Relaxed crystal structures

Na3Li12MgV15SiO48 (P1), no spin, relaxed in r2SCAN:
{"group": "P1", "cell": {"a": 10.168, "b": 8.931, "c": 11.418, "alpha": 89.83, "beta": 111.2, "gamma": 90.21}, "sites": [["Mg", "1a", -0.0311, 0.0357, -0.0191], ["Na", "1a", -0.0042, 0.0101, 0.5062], ["Na", "1a", 0.5122, 0.5019, -0.016], ["Na", "1a", 0.5094, 0.5055, 0.4934], ["Li", "1a", 0.0061, 0.3847, 0.001], ["Li", "1a", 0.0051, 0.3787, 0.5014], ["Li", "1a", 0.4933, 0.8709, -0.0053], ["Li", "1a", 0.5091, 0.8791, 0.5188], ["Li", "1a", -0.003, 0.1928, 0.2479], ["Li", "1a", -0.0118, 0.1872, 0.7499], ["Li", "1a", 0.4992, 0.703, 0.2414], ["Li", "1a", 0.516, 0.7147, 0.7391], ["Li", "1a", 0.0044, 0.534, 0.2311], ["Li", "1a", 0.0042, 0.5274, 0.7304], ["Li", "1a", 0.489, 0.0336, 0.2626], ["Li", "1a", 0.5009, 0.0231, 0.7652], ["V", "1a", 0.2117, 0.6826, 0.487], ["V", "1a", 0.2179, 0.6576, 0.9859], ["V", "1a", 0.8001, 0.7143, 0.0027], ["V", "1a", 0.7938, 0.7206, 0.518], ["V", "1a", 0.701, 0.2108, 0.4956], ["V", "1a", 0.6977, 0.2083, 0.9981], ["V", "1a", 0.2863, 0.1733, 0.0062], ["V", "1a", 0.2876, 0.1767, 0.4992], ["V", "1a", 0.1875, 0.8538, 0.2194], ["V", "1a", 0.202, 0.854, 0.74], ["V", "1a", 0.778, 0.898, 0.253], ["Si", "1a", 0.7797, 0.9119, 0.7557], ["V", "1a", 0.7175, 0.4064, 0.2537], ["V", "1a", 0.7197, 0.3951, 0.7545], ["V", "1a", 0.2968, 0.3641, 0.2526], ["V", "1a", 0.294, 0.3516, 0.7531], ["O", "1a", 0.1215, 0.3728, 0.203], ["O", "1a", 0.1191, 0.3654, 0.7006], ["O", "1a", 0.8923, 0.4072, 0.304], ["O", "1a", 0.8948, 0.4011, 0.8069], ["O", "1a", 0.6028, 0.9002, 0.1979], ["O", "1a", 0.6122, 0.8988, 0.703], ["O", "1a", 0.3592, 0.8784, 0.2704], ["O", "1a", 0.3763, 0.869, 0.7923], ["O", "1a", 0.1136, 0.1884, 0.4411], ["O", "1a", 0.1099, 0.1761, 0.9576], ["O", "1a", 0.8734, 0.1899, 0.0488], ["O", "1a", 0.8743, 0.1965, 0.5507], ["O", "1a", 0.6209, 0.7061, 0.4525], ["O", "1a", 0.6276, 0.6983, 0.9408], ["O", "1a", 0.3899, 0.6854, 0.0401], ["O", "1a", 0.3852, 0.6924, 0.5428], ["O", "1a", 0.1343, 0.7394, 0.3245], ["O", "1a", 0.1403, 0.7156, 0.8256], ["O", "1a", 0.8472, 0.8156, 0.1449], ["O", "1a", 0.8436, 0.8289, 0.6572], ["O", "1a", 0.6478, 0.3372, 0.366], ["O", "1a", 0.6453, 0.3274, 0.8662], ["O", "1a", 0.3623, 0.2319, 0.1668], ["O", "1a", 0.3576, 0.2248, 0.6622], ["O", "1a", 0.0987, 0.0142, 0.1779], ["O", "1a", 0.1295, 0.0185, 0.7337], ["O", "1a", 0.839, 0.0695, 0.277], ["O", "1a", 0.8524, 0.0723, 0.7969], ["O", "1a", 0.6581, 0.5758, 0.2155], ["O", "1a", 0.6583, 0.5635, 0.7167], ["O", "1a", 0.3679, 0.5307, 0.2642], ["O", "1a", 0.3667, 0.5166, 0.7649], ["O", "1a", 0.1341, 0.7565, 0.0758], ["O", "1a", 0.1401, 0.7932, 0.5815], ["O", "1a", 0.8512, 0.8114, 0.4038], ["O", "1a", 0.8572, 0.8265, 0.8984], ["O", "1a", 0.6439, 0.3002, 0.1109], ["O", "1a", 0.6437, 0.2933, 0.6108], ["O", "1a", 0.3605, 0.2941, 0.4087], ["O", "1a", 0.3579, 0.2786, 0.9093], ["O", "1a", 0.1634, 0.5085, 0.4883], ["O", "1a", 0.1832, 0.4792, 0.9908], ["O", "1a", 0.8787, 0.549, 0.0395], ["O", "1a", 0.8711, 0.555, 0.5534], ["O", "1a", 0.621, 0.0492, 0.4464], ["O", "1a", 0.6175, 0.0468, 0.9549], ["O", "1a", 0.3366, 0.0012, 0.0088], ["O", "1a", 0.3324, 0.0036, 0.4903]]}
